Relaxed point defects in InP (F-43m)

Each is one defect in a periodic cell, named by the atoms that it adds and removes. Nearby atoms may have rearranged, and its site needn't be the most stable one. Unless it was free, the lattice is the bulk crystal's, which may come from another functional.

Li in place of one In atom (In26LiP27, charge -2), loosely relaxed in r2SCAN+rVV10:
54
Lattice="-8.8286 0 8.8286 0 8.8286 8.8286 -8.8286 8.8286 0" pbc="T T T"
In -5.896 2.962 2.934
P -4.416 4.43 4.414
P -7.364 7.364 4.391
P -10.309 10.307 4.403
In -2.937 2.96 5.889
In -5.892 5.919 5.884
In -8.832 8.837 5.868
P -13.25 10.308 7.347
P -7.348 4.415 7.35
P -10.302 7.356 7.355
P -4.397 7.36 7.361
P -7.357 10.302 7.357
P -10.299 13.267 7.358
In -8.829 5.877 8.828
In -11.787 8.838 8.825
In -5.871 8.835 8.831
In -8.83 11.795 8.828
Li -8.816 17.559 8.843
In -14.768 11.728 8.87
In -11.743 14.754 8.888
P -16.3 10.219 10.183
P -10.254 16.258 10.243
P -10.307 4.416 10.309
P -13.262 7.363 10.295
P -7.354 7.355 10.304
P -10.299 10.301 10.302
P -4.407 10.307 10.31
P -13.253 13.225 10.287
P -7.36 13.27 10.297
In -14.775 8.906 11.708
In -17.614 11.728 11.715
In -8.897 14.758 11.736
In -11.743 17.615 11.738
In -11.772 5.918 11.769
In -8.825 8.836 11.789
In -11.784 11.78 11.788
In -14.708 14.7 11.779
P -13.238 10.27 13.248
P -16.2 13.226 13.233
P -13.241 16.186 13.244
P -10.295 7.361 13.263
P -7.346 10.308 13.254
P -10.28 13.222 13.259
In -14.698 11.78 14.7
In -11.777 14.698 14.707
In -17.594 14.756 14.747
In -14.744 17.615 14.744
In -11.705 8.902 14.782
In -8.871 11.72 14.777
P -13.227 13.222 16.204
P -16.236 16.258 16.236
P -10.173 10.202 16.317
In -11.711 11.721 17.616
In -14.746 14.757 17.591

Li in place of one In atom (In26LiP27), loosely relaxed in r2SCAN+rVV10:
54
Lattice="-8.8286 0 8.8286 0 8.8286 8.8286 -8.8286 8.8286 0" pbc="T T T"
In -2.69 2.838 0.157
In -6.315 8.816 2.517
In -5.854 2.922 2.976
P -7.469 7.369 4.307
P -4.42 4.482 4.409
P -10.328 10.351 4.383
In -3.351 8.639 5.479
In -5.887 6.03 5.8
In -8.878 8.856 5.837
In -5.906 11.744 5.849
In -2.951 2.999 5.876
In -8.677 2.833 6.142
P -7.318 4.621 7.321
P -10.335 7.376 7.324
P -13.272 10.348 7.324
P -7.38 10.286 7.331
P -4.391 7.414 7.39
P -10.298 13.26 7.36
P -9.399 1.478 8.267
In -5.878 3.091 8.734
In -5.808 14.51 8.736
In -8.813 6.024 8.843
In -11.82 8.858 8.78
In -5.876 8.919 8.847
In -8.839 11.766 8.818
In -11.704 14.754 8.879
Li -8.664 16.998 8.99
P -16.632 10.61 9.848
P -13.353 7.373 10.187
P -10.337 4.626 10.34
P -7.317 7.429 10.339
P -10.325 10.284 10.278
P -7.342 13.168 10.316
P -13.247 13.267 10.297
P -4.342 10.266 10.361
P -10.25 16.09 10.416
In -8.918 3.094 11.774
In -11.861 6.033 11.767
In -8.81 8.917 11.783
In -11.808 11.741 11.75
In -14.696 14.747 11.788
In -11.728 17.557 11.805
In -8.922 14.508 11.851
P -13.549 10.263 12.935
P -16.188 13.27 13.239
P -10.271 7.414 13.266
P -7.296 10.265 13.317
P -13.181 16.11 13.302
P -10.283 12.976 13.405
In -11.736 14.589 14.749
In -17.61 14.752 14.779
In -14.681 17.553 14.755
P -13.082 12.978 16.204
P -16.071 16.087 16.232
